Relaxed structures from a DFT study of a neutral Sb atom on Si's site in H-covered Si(001)-2×1, strained by −3.0% in its plane

They can include metastable forms, forms that only their symmetry keeps from distorting, and reference structures, such as a clean host or a free molecule. Many lattices were held, and may come from another functional. Learned potentials proposed many of the starting structures, and made any amorphous part.

A slab (48 H, 1 Sb and 223 Si atoms, net moment 1 μB), relaxed in r2SCAN+rVV10 with the first 64 atoms held:
272
Lattice="14.9135 0 0 0 14.9135 0 0 0 32.5" pbc="T T F"
H 1.111 1.864 6
H 2.618 1.864 6
H 4.839 1.864 6
H 6.346 1.864 6
H 8.568 1.864 6
H 10.074 1.864 6
H 12.296 1.864 6
H 13.803 1.864 6
H 1.111 5.593 6
H 2.618 5.593 6
H 4.839 5.593 6
H 6.346 5.593 6
H 8.568 5.593 6
H 10.074 5.593 6
H 12.296 5.593 6
H 13.803 5.593 6
H 1.111 9.321 6
H 2.618 9.321 6
H 4.839 9.321 6
H 6.346 9.321 6
H 8.568 9.321 6
H 10.074 9.321 6
H 12.296 9.321 6
H 13.803 9.321 6
H 1.111 13.049 6
H 2.618 13.049 6
H 4.839 13.049 6
H 6.346 13.049 6
H 8.568 13.049 6
H 10.074 13.049 6
H 12.296 13.049 6
H 13.803 13.049 6
Si 0 1.864 6.993
Si 3.728 1.864 6.993
Si 7.457 1.864 6.993
Si 11.185 1.864 6.993
Si 0 5.593 6.993
Si 3.728 5.593 6.993
Si 7.457 5.593 6.993
Si 11.185 5.593 6.993
Si 0 9.321 6.993
Si 3.728 9.321 6.993
Si 7.457 9.321 6.993
Si 11.185 9.321 6.993
Si 0 13.049 6.993
Si 3.728 13.049 6.993
Si 7.457 13.049 6.993
Si 11.185 13.049 6.993
Si 0 0 8.38
Si 3.728 0 8.38
Si 7.457 0 8.38
Si 11.185 0 8.38
Si 0 3.728 8.38
Si 3.728 3.728 8.38
Si 7.457 3.728 8.38
Si 11.185 3.728 8.38
Si 0 7.457 8.38
Si 3.728 7.457 8.38
Si 7.457 7.457 8.38
Si 11.185 7.457 8.38
Si 0 11.185 8.38
Si 3.728 11.185 8.38
Si 7.457 11.185 8.38
Si 11.185 11.185 8.38
Si 1.864 3.729 9.763
Si 5.592 3.727 9.768
Si 9.321 3.726 9.763
Si 13.05 3.727 9.768
Si 1.865 7.458 9.763
Si 5.592 7.459 9.768
Si 9.322 7.458 9.762
Si 13.049 7.457 9.768
Si 1.863 11.19 9.761
Si 5.593 11.188 9.769
Si 9.321 11.187 9.763
Si 13.05 11.189 9.767
Si 1.864 14.911 9.761
Si 5.592 14.912 9.768
Si 9.321 14.911 9.763
Si 13.05 14.91 9.767
Si 1.86 1.861 11.142
Si 9.323 1.862 11.147
Si 1.863 5.593 11.147
Si 9.325 5.592 11.145
Si 1.858 9.326 11.142
Si 9.322 9.322 11.147
Si 5.591 1.862 11.158
Si 13.055 1.86 11.154
Si 5.589 5.593 11.156
Si 13.052 5.592 11.158
Si 5.59 9.323 11.157
Si 13.054 9.325 11.153
Si 5.591 13.05 11.162
Si 9.322 13.049 11.151
Si 13.049 13.049 11.162
Si 1.865 13.05 11.152
Si 0.007 1.862 12.542
Si 3.716 1.853 12.532
Si 7.463 1.858 12.539
Si 11.186 1.85 12.532
Si 0.007 5.594 12.543
Si 3.721 5.594 12.54
Si 7.463 5.594 12.532
Si 11.181 5.591 12.539
Si 0.005 9.324 12.542
Si 3.714 9.334 12.531
Si 7.462 9.326 12.538
Si 11.185 9.332 12.532
Si 11.178 13.048 12.546
Si 0.006 13.051 12.543
Si 3.722 13.05 12.546
Si 7.463 13.051 12.543
Si 0.012 0 13.933
Si 3.715 0 13.935
Si 7.468 0 13.934
Si 0.012 3.727 13.928
Si 3.699 3.717 13.912
Si 7.469 3.73 13.917
Si 11.194 3.715 13.91
Si 0.011 7.459 13.93
Si 3.698 7.47 13.912
Si 7.467 7.456 13.919
Si 11.193 7.467 13.911
Si 0.009 11.187 13.931
Si 3.712 11.187 13.934
Si 7.465 11.186 13.932
Si 11.173 11.185 13.934
Si 11.178 14.911 13.934
Si 1.863 -0.001 15.346
Si 1.862 3.725 15.343
Si 5.58 3.692 15.265
Si 9.336 3.688 15.306
Si 13.053 3.724 15.3
Si 1.861 7.462 15.344
Si 5.577 7.495 15.266
Si 9.335 7.494 15.308
Si 13.052 7.461 15.301
Si 1.86 11.188 15.344
Si 5.59 11.189 15.3
Si 9.317 11.187 15.342
Si 13.049 11.187 15.3
Si 5.592 14.911 15.301
Si 9.322 14.908 15.342
Si 13.052 14.911 15.302
Si 5.428 5.593 16.565
Si 9.484 5.59 16.62
Si 1.861 1.863 16.743
Si 5.583 1.859 16.688
Si 9.33 1.856 16.746
Si 13.054 1.862 16.682
Si 1.846 5.592 16.737
Si 13.069 5.592 16.676
Si 1.859 9.325 16.742
Si 5.581 9.328 16.688
Si 9.327 9.326 16.747
Si 13.052 9.324 16.681
Si 1.863 13.049 16.746
Si 5.589 13.05 16.687
Si 9.322 13.047 16.746
Si 13.051 13.049 16.684
Si 7.426 1.82 18.094
Si 3.752 1.86 18.107
Si 11.223 1.857 18.102
Si 14.883 1.861 18.106
Si 3.719 5.595 18.12
Sb 7.427 5.59 18.107
Si 11.258 5.593 18.117
Si 14.883 5.591 18.111
Si 3.75 9.332 18.106
Si 11.221 9.331 18.102
Si 14.881 9.323 18.105
Si 7.423 9.36 18.094
Si 7.425 13.046 18.102
Si 14.882 13.047 18.105
Si 3.757 13.052 18.105
Si 11.217 13.05 18.102
Si 3.772 -0.001 19.499
Si 3.77 3.721 19.496
Si 11.24 3.718 19.49
Si 14.869 3.724 19.495
Si 3.768 7.47 19.495
Si 11.237 7.469 19.49
Si 14.868 7.459 19.494
Si 3.77 11.192 19.5
Si 7.407 11.201 19.507
Si 11.232 11.19 19.495
Si 14.866 11.185 19.495
Si 7.41 14.892 19.506
Si 11.233 14.911 19.495
Si 14.867 14.911 19.494
Si 7.413 3.562 19.619
Si 7.409 7.618 19.62
Si 1.861 0 20.798
Si 1.862 3.727 20.801
Si 9.36 3.713 20.833
Si 1.86 7.46 20.801
Si 9.358 7.471 20.834
Si 1.859 11.188 20.799
Si 9.324 11.187 20.798
Si 9.325 14.911 20.799
Si 13.05 0 20.97
Si 5.554 3.712 21.014
Si 13.053 3.726 20.973
Si 5.552 7.473 21.015
Si 13.051 7.459 20.972
Si 5.585 11.189 20.978
Si 13.048 11.186 20.97
Si 5.587 14.911 20.978
Si 9.336 1.845 22.181
Si 1.865 1.861 22.159
Si 1.862 5.594 22.155
Si 9.316 5.591 22.168
Si 1.863 9.326 22.158
Si 9.334 9.341 22.18
Si 9.319 13.049 22.159
Si 1.859 13.051 22.158
Si 5.579 1.844 22.422
Si 13.049 1.861 22.392
Si 5.59 5.592 22.412
Si 13.048 5.593 22.387
Si 5.579 9.341 22.421
Si 13.049 9.324 22.391
Si 5.585 13.05 22.402
Si 13.045 13.05 22.388
Si 0.092 1.865 23.667
Si 3.621 1.855 23.689
Si 7.552 1.863 23.677
Si 11.105 1.855 23.69
Si 0.09 5.594 23.666
Si 3.625 5.591 23.675
Si 7.55 5.593 23.682
Si 11.095 5.589 23.67
Si 0.091 9.324 23.667
Si 3.62 9.33 23.688
Si 7.551 9.326 23.677
Si 11.104 9.328 23.688
Si 3.624 13.048 23.675
Si 11.091 13.047 23.668
Si 0.085 13.052 23.666
Si 7.548 13.051 23.67
Si 0.654 0 24.935
Si 0.659 3.73 24.932
Si 3.05 3.727 24.941
Si 8.129 3.726 24.94
Si 10.521 3.727 24.939
Si 0.661 7.458 24.932
Si 3.052 7.456 24.939
Si 8.129 7.461 24.938
Si 10.521 7.455 24.935
Si 0.653 11.19 24.934
Si 3.043 11.193 24.948
Si 8.128 11.191 24.94
Si 10.52 11.192 24.946
Si 3.044 14.905 24.948
Si 8.128 14.911 24.94
Si 10.521 14.903 24.945
H 0.064 0.003 26.305
H 0.073 3.734 26.304
H 3.629 3.733 26.316
H 7.548 3.73 26.314
H 11.099 3.737 26.314
H 3.631 7.449 26.314
H 11.099 7.443 26.311
H 0.075 7.457 26.304
H 7.549 7.46 26.312
H 0.062 11.19 26.304
H 3.622 11.194 26.322
H 7.543 11.194 26.313
H 11.099 11.204 26.321
H 3.624 14.899 26.323
H 7.544 14.911 26.312
H 11.098 14.887 26.321

A slab (48 H, 1 Sb and 223 Si atoms, net moment 1 μB), relaxed in r2SCAN+rVV10 with the first 64 atoms held:
272
Lattice="14.9135 0 0 0 14.9135 0 0 0 32.5" pbc="T T F"
H 1.111 1.864 6
H 2.618 1.864 6
H 4.839 1.864 6
H 6.346 1.864 6
H 8.568 1.864 6
H 10.074 1.864 6
H 12.296 1.864 6
H 13.803 1.864 6
H 1.111 5.593 6
H 2.618 5.593 6
H 4.839 5.593 6
H 6.346 5.593 6
H 8.568 5.593 6
H 10.074 5.593 6
H 12.296 5.593 6
H 13.803 5.593 6
H 1.111 9.321 6
H 2.618 9.321 6
H 4.839 9.321 6
H 6.346 9.321 6
H 8.568 9.321 6
H 10.074 9.321 6
H 12.296 9.321 6
H 13.803 9.321 6
H 1.111 13.049 6
H 2.618 13.049 6
H 4.839 13.049 6
H 6.346 13.049 6
H 8.568 13.049 6
H 10.074 13.049 6
H 12.296 13.049 6
H 13.803 13.049 6
Si 0 1.864 6.993
Si 3.728 1.864 6.993
Si 7.457 1.864 6.993
Si 11.185 1.864 6.993
Si 0 5.593 6.993
Si 3.728 5.593 6.993
Si 7.457 5.593 6.993
Si 11.185 5.593 6.993
Si 0 9.321 6.993
Si 3.728 9.321 6.993
Si 7.457 9.321 6.993
Si 11.185 9.321 6.993
Si 0 13.049 6.993
Si 3.728 13.049 6.993
Si 7.457 13.049 6.993
Si 11.185 13.049 6.993
Si 0 0 8.38
Si 3.728 0 8.38
Si 7.457 0 8.38
Si 11.185 0 8.38
Si 0 3.728 8.38
Si 3.728 3.728 8.38
Si 7.457 3.728 8.38
Si 11.185 3.728 8.38
Si 0 7.457 8.38
Si 3.728 7.457 8.38
Si 7.457 7.457 8.38
Si 11.185 7.457 8.38
Si 0 11.185 8.38
Si 3.728 11.185 8.38
Si 7.457 11.185 8.38
Si 11.185 11.185 8.38
Si 1.865 0.001 9.764
Si 5.591 0.001 9.769
Si 9.322 -0.001 9.763
Si 13.049 -0.001 9.77
Si 1.865 3.727 9.766
Si 5.588 3.711 9.761
Si 9.326 3.71 9.755
Si 13.049 3.726 9.772
Si 1.865 7.457 9.767
Si 5.593 7.457 9.766
Si 9.32 7.456 9.76
Si 13.048 7.456 9.772
Si 1.864 11.188 9.766
Si 5.588 11.203 9.761
Si 9.326 11.202 9.756
Si 13.049 11.186 9.772
Si 5.557 5.58 11.138
Si 9.359 5.579 11.126
Si 5.555 9.334 11.137
Si 9.356 9.333 11.127
Si 1.863 1.863 11.153
Si 5.59 1.859 11.169
Si 9.326 1.857 11.158
Si 13.051 1.862 11.164
Si 1.861 5.593 11.152
Si 13.053 5.591 11.164
Si 1.859 9.323 11.152
Si 13.052 9.32 11.164
Si 1.863 13.052 11.154
Si 5.589 13.055 11.169
Si 9.325 13.054 11.158
Si 13.051 13.05 11.164
Si 7.464 5.43 12.438
Si 7.46 9.484 12.438
Si 7.464 1.845 12.547
Si 0.007 1.863 12.549
Si 0.006 13.051 12.549
Si 7.464 13.069 12.547
Si 3.719 1.86 12.55
Si 11.184 1.858 12.55
Si 0.007 5.591 12.551
Si 3.714 5.583 12.556
Si 11.188 5.582 12.557
Si 0.005 9.322 12.552
Si 3.712 9.331 12.555
Si 11.186 9.329 12.557
Si 3.718 13.054 12.551
Si 11.183 13.052 12.551
Si 0.011 0 13.939
Si 3.715 0 13.944
Si 11.177 -0.001 13.944
Si 0.013 3.726 13.938
Si 3.71 3.72 13.942
Si 11.183 3.719 13.942
Si 0.01 7.457 13.937
Si 3.674 7.457 13.929
Sb 7.468 7.457 13.949
Si 11.214 7.455 13.932
Si 0.011 11.187 13.938
Si 3.708 11.193 13.942
Si 11.181 11.192 13.942
Si 7.469 0 13.951
Si 7.471 3.686 13.958
Si 7.468 11.228 13.958
Si 5.59 0.001 15.312
Si 13.052 -0.001 15.311
Si 5.584 3.722 15.308
Si 13.056 3.724 15.312
Si 13.068 7.456 15.321
Si 5.581 11.193 15.309
Si 13.054 11.187 15.312
Si 1.861 0 15.354
Si 1.86 3.726 15.357
Si 9.334 3.72 15.355
Si 1.844 7.457 15.364
Si 5.425 7.459 15.437
Si 1.858 11.188 15.356
Si 9.331 11.191 15.354
Si 9.325 14.912 15.356
Si 9.487 7.454 15.483
Si 5.592 1.862 16.697
Si 13.053 1.862 16.694
Si 5.578 5.554 16.732
Si 13.053 5.586 16.695
Si 13.052 9.325 16.695
Si 5.577 9.361 16.733
Si 5.59 13.053 16.698
Si 13.051 13.05 16.694
Si 1.863 1.862 16.755
Si 9.324 1.859 16.759
Si 1.861 5.588 16.756
Si 9.337 5.551 16.795
Si 1.86 9.326 16.756
Si 9.336 9.358 16.794
Si 1.862 13.051 16.755
Si 9.322 13.051 16.759
Si 3.756 1.865 18.114
Si 7.426 1.863 18.113
Si 11.221 1.863 18.115
Si 14.883 1.862 18.115
Si 3.74 5.581 18.137
Si 7.426 5.591 18.129
Si 11.238 5.579 18.137
Si 14.882 5.588 18.118
Si 3.739 9.335 18.137
Si 7.425 9.318 18.129
Si 11.236 9.334 18.137
Si 14.881 9.323 18.118
Si 7.425 13.047 18.113
Si 11.22 13.049 18.115
Si 14.882 13.048 18.115
Si 3.755 13.051 18.115
Si 3.773 0.001 19.504
Si 11.233 -0.001 19.504
Si 3.765 3.717 19.519
Si 7.41 3.721 19.509
Si 11.24 3.715 19.519
Si 14.866 3.724 19.506
Si 3.772 7.458 19.508
Si 7.41 7.454 19.515
Si 11.235 7.456 19.508
Si 14.867 7.455 19.503
Si 3.765 11.198 19.519
Si 7.409 11.188 19.509
Si 11.239 11.197 19.519
Si 14.865 11.186 19.507
Si 7.409 14.911 19.502
Si 14.867 14.911 19.504
Si 1.862 0 20.804
Si 1.856 3.723 20.814
Si 9.322 3.724 20.806
Si 1.861 7.456 20.806
Si 9.324 7.454 20.807
Si 1.855 11.19 20.814
Si 9.321 11.185 20.806
Si 9.32 14.911 20.8
Si 5.591 -0.001 20.978
Si 13.05 -0.001 20.982
Si 5.591 3.725 20.983
Si 13.056 3.722 20.99
Si 5.589 7.456 20.984
Si 13.052 7.455 20.984
Si 5.59 11.186 20.983
Si 13.055 11.189 20.991
Si 1.857 1.858 22.168
Si 9.317 1.859 22.161
Si 1.86 5.592 22.163
Si 9.32 5.589 22.162
Si 1.86 9.321 22.163
Si 9.319 9.32 22.161
Si 9.318 13.05 22.161
Si 1.858 13.054 22.168
Si 5.589 1.861 22.399
Si 13.05 1.858 22.406
Si 5.59 5.59 22.399
Si 13.05 5.59 22.402
Si 5.589 9.321 22.4
Si 13.049 9.32 22.402
Si 5.589 13.05 22.4
Si 13.05 13.052 22.406
Si 0.091 1.859 23.684
Si 3.631 1.86 23.674
Si 7.547 1.862 23.672
Si 11.087 1.859 23.673
Si 0.093 5.592 23.677
Si 3.632 5.589 23.673
Si 7.549 5.591 23.671
Si 11.09 5.587 23.673
Si 0.092 9.321 23.677
Si 3.631 9.319 23.673
Si 7.548 9.321 23.671
Si 11.089 9.317 23.672
Si 3.632 13.048 23.674
Si 11.088 13.046 23.673
Si 0.092 13.054 23.684
Si 7.547 13.05 23.672
Si 8.122 -0.001 24.938
Si 0.668 3.727 24.941
Si 3.06 3.725 24.938
Si 8.122 3.727 24.935
Si 10.514 3.723 24.937
Si 0.668 7.456 24.94
Si 3.06 7.454 24.937
Si 8.122 7.456 24.934
Si 10.514 7.453 24.935
Si 0.668 11.185 24.94
Si 3.059 11.183 24.938
Si 8.122 11.185 24.935
Si 10.514 11.182 24.936
Si 3.062 14.911 24.942
Si 10.513 14.909 24.938
Si 0.67 0 24.952
H 0.092 0.001 26.328
H 7.539 0 26.311
H 0.089 3.731 26.315
H 3.644 3.725 26.311
H 7.54 3.729 26.309
H 11.095 3.722 26.311
H 0.089 7.457 26.314
H 3.644 7.453 26.31
H 7.54 7.457 26.308
H 11.095 7.453 26.31
H 0.088 11.184 26.315
H 3.643 11.182 26.311
H 7.54 11.185 26.308
H 11.095 11.18 26.31
H 3.649 14.911 26.313
H 11.096 14.909 26.312

A slab (47 H, 1 Sb and 223 Si atoms), relaxed in r2SCAN+rVV10 with the first 64 atoms held:
271
Lattice="14.9135 0 0 0 14.9135 0 0 0 32.5" pbc="T T F"
H 1.111 1.864 6
H 2.618 1.864 6
H 4.839 1.864 6
H 6.346 1.864 6
H 8.568 1.864 6
H 10.074 1.864 6
H 12.296 1.864 6
H 13.803 1.864 6
H 1.111 5.593 6
H 2.618 5.593 6
H 4.839 5.593 6
H 6.346 5.593 6
H 8.568 5.593 6
H 10.074 5.593 6
H 12.296 5.593 6
H 13.803 5.593 6
H 1.111 9.321 6
H 2.618 9.321 6
H 4.839 9.321 6
H 6.346 9.321 6
H 8.568 9.321 6
H 10.074 9.321 6
H 12.296 9.321 6
H 13.803 9.321 6
H 1.111 13.049 6
H 2.618 13.049 6
H 4.839 13.049 6
H 6.346 13.049 6
H 8.568 13.049 6
H 10.074 13.049 6
H 12.296 13.049 6
H 13.803 13.049 6
Si 0 1.864 6.993
Si 3.728 1.864 6.993
Si 7.457 1.864 6.993
Si 11.185 1.864 6.993
Si 0 5.593 6.993
Si 3.728 5.593 6.993
Si 7.457 5.593 6.993
Si 11.185 5.593 6.993
Si 0 9.321 6.993
Si 3.728 9.321 6.993
Si 7.457 9.321 6.993
Si 11.185 9.321 6.993
Si 0 13.049 6.993
Si 3.728 13.049 6.993
Si 7.457 13.049 6.993
Si 11.185 13.049 6.993
Si 0 0 8.38
Si 3.728 0 8.38
Si 7.457 0 8.38
Si 11.185 0 8.38
Si 0 3.728 8.38
Si 3.728 3.728 8.38
Si 7.457 3.728 8.38
Si 11.185 3.728 8.38
Si 0 7.457 8.38
Si 3.728 7.457 8.38
Si 7.457 7.457 8.38
Si 11.185 7.457 8.38
Si 0 11.185 8.38
Si 3.728 11.185 8.38
Si 7.457 11.185 8.38
Si 11.185 11.185 8.38
Si 1.865 0 9.762
Si 5.592 0 9.769
Si 9.322 0 9.762
Si 13.048 0 9.769
Si 1.864 3.728 9.763
Si 5.592 3.728 9.769
Si 9.321 3.728 9.762
Si 13.049 3.728 9.769
Si 1.865 7.457 9.762
Si 5.592 7.457 9.769
Si 9.322 7.457 9.762
Si 13.048 7.457 9.769
Si 1.864 11.186 9.762
Si 5.592 11.185 9.769
Si 9.321 11.185 9.762
Si 13.049 11.185 9.769
Si 1.864 1.864 11.147
Si 9.321 1.864 11.146
Si 1.865 5.593 11.146
Si 9.321 5.593 11.146
Si 1.864 9.321 11.146
Si 9.321 9.321 11.146
Si 1.864 13.05 11.146
Si 9.321 13.049 11.146
Si 5.592 1.864 11.158
Si 13.048 1.864 11.158
Si 5.592 5.593 11.158
Si 13.048 5.593 11.158
Si 5.591 9.321 11.158
Si 13.048 9.321 11.158
Si 5.591 13.049 11.158
Si 13.048 13.05 11.158
Si 0.006 1.863 12.539
Si 3.721 1.864 12.54
Si 7.463 1.864 12.538
Si 11.178 1.864 12.54
Si 0.006 5.593 12.537
Si 3.721 5.593 12.54
Si 7.463 5.593 12.538
Si 11.178 5.593 12.54
Si 0.006 9.32 12.538
Si 3.72 9.321 12.539
Si 7.463 9.321 12.538
Si 11.177 9.321 12.539
Si 0.006 13.05 12.538
Si 3.721 13.05 12.54
Si 7.463 13.05 12.538
Si 11.177 13.05 12.54
Si 0.01 -0.001 13.927
Si 3.717 0 13.928
Si 7.467 0 13.926
Si 11.173 0 13.928
Si 0.01 3.729 13.924
Si 3.714 3.729 13.927
Si 7.467 3.729 13.925
Si 11.171 3.729 13.927
Si 0.011 7.457 13.926
Si 3.717 7.457 13.927
Si 7.467 7.457 13.926
Si 11.174 7.457 13.927
Si 0.009 11.185 13.925
Si 3.713 11.185 13.926
Si 7.465 11.185 13.926
Si 11.17 11.185 13.926
Si 1.863 0 15.336
Si 5.592 0 15.293
Si 9.319 0 15.336
Si 13.048 0 15.294
Si 1.861 3.729 15.336
Si 5.591 3.729 15.29
Si 9.319 3.729 15.336
Si 13.048 3.729 15.29
Si 1.863 7.457 15.336
Si 5.592 7.457 15.292
Si 9.32 7.456 15.335
Si 13.049 7.457 15.291
Si 1.861 11.185 15.336
Si 5.589 11.185 15.29
Si 9.318 11.185 15.336
Si 13.047 11.186 15.29
Si 1.863 1.865 16.731
Si 5.593 1.866 16.67
Si 9.32 1.865 16.732
Si 13.049 1.866 16.67
Si 1.864 5.593 16.733
Si 5.592 5.593 16.67
Si 9.32 5.593 16.732
Si 13.05 5.593 16.669
Si 1.863 9.321 16.732
Si 5.591 9.322 16.671
Si 9.32 9.32 16.732
Si 13.049 9.322 16.669
Si 1.862 13.049 16.731
Si 5.591 13.048 16.67
Si 9.319 13.049 16.732
Si 13.048 13.048 16.671
Si 3.759 1.867 18.087
Si 7.425 1.866 18.089
Si 11.217 1.866 18.088
Si 14.882 1.866 18.089
Si 3.76 5.593 18.089
Si 7.424 5.592 18.089
Si 11.218 5.592 18.087
Si 14.881 5.594 18.089
Si 3.759 9.321 18.089
Si 7.424 9.322 18.089
Si 11.217 9.322 18.087
Si 14.881 9.322 18.089
Si 3.758 13.049 18.088
Si 7.424 13.047 18.089
Si 11.215 13.048 18.088
Si 14.881 13.049 18.089
Si 3.773 0.001 19.472
Si 7.411 0 19.474
Si 11.235 0 19.472
Si 14.868 0.001 19.476
Si 3.776 3.73 19.478
Si 7.413 3.73 19.478
Si 11.232 3.729 19.477
Si 14.869 3.73 19.476
Si 3.775 7.458 19.477
Si 7.409 7.457 19.476
Si 11.237 7.457 19.472
Si 14.868 7.458 19.478
Si 3.776 11.185 19.478
Si 7.412 11.184 19.479
Si 11.231 11.185 19.477
Si 14.868 11.186 19.477
Si 1.864 0.002 20.774
Si 9.324 0 20.768
Si 1.865 3.73 20.775
Si 9.323 3.732 20.779
Si 1.865 7.458 20.776
Si 9.326 7.457 20.766
Si 1.865 11.186 20.775
Si 9.322 11.181 20.779
Si 5.59 0.001 20.944
Si 13.051 3.728 20.95
Si 13.05 11.186 20.95
Si 13.05 0 20.951
Si 5.595 3.73 20.953
Si 5.592 7.457 20.953
Si 13.05 7.457 20.953
Si 5.595 11.185 20.953
Si 1.865 1.866 22.132
Si 9.323 1.861 22.127
Si 1.864 5.594 22.133
Si 9.325 5.603 22.131
Si 1.864 9.323 22.133
Si 9.325 9.31 22.131
Si 1.864 13.051 22.131
Si 9.323 13.052 22.127
Si 5.591 1.862 22.365
Si 13.05 1.864 22.369
Si 5.592 5.595 22.374
Si 13.048 5.591 22.37
Si 5.592 9.32 22.374
Si 13.048 9.323 22.37
Si 13.049 13.05 22.369
Si 5.59 13.053 22.365
Si 0.095 1.865 23.643
Si 3.635 1.865 23.642
Si 7.55 1.851 23.632
Si 11.091 1.863 23.641
Si 0.093 5.593 23.644
Si 3.633 5.595 23.646
Si 7.56 5.586 23.633
Si 11.088 5.589 23.645
Si 0.093 9.323 23.645
Si 3.633 9.322 23.647
Si 7.559 9.327 23.633
Si 11.088 9.324 23.645
Si 0.094 13.051 23.642
Si 3.634 13.051 23.642
Si 7.55 13.061 23.632
Si 11.09 13.051 23.641
Si 0.669 0.001 24.907
Si 3.061 0.002 24.907
Si 8.126 0 24.906
Si 10.517 0 24.906
Si 0.669 3.729 24.908
Si 3.061 3.729 24.907
Si 8.114 3.715 24.888
Si 10.506 3.724 24.904
Si 0.665 7.458 24.909
Si 3.057 7.458 24.91
Si 10.576 7.456 24.922
Si 0.669 11.188 24.907
Si 3.061 11.188 24.907
Si 8.114 11.198 24.888
Si 10.506 11.19 24.904
Sb 7.956 7.456 25.368
H 0.089 0.001 26.281
H 3.643 0.001 26.28
H 7.541 -0.001 26.278
H 11.099 0 26.28
H 0.09 3.728 26.282
H 3.642 3.728 26.281
H 7.528 3.728 26.26
H 11.084 3.725 26.279
H 0.083 7.457 26.282
H 3.637 7.458 26.285
H 11.251 7.456 26.253
H 0.089 11.189 26.281
H 3.641 11.189 26.281
H 7.528 11.186 26.26
H 11.084 11.188 26.279
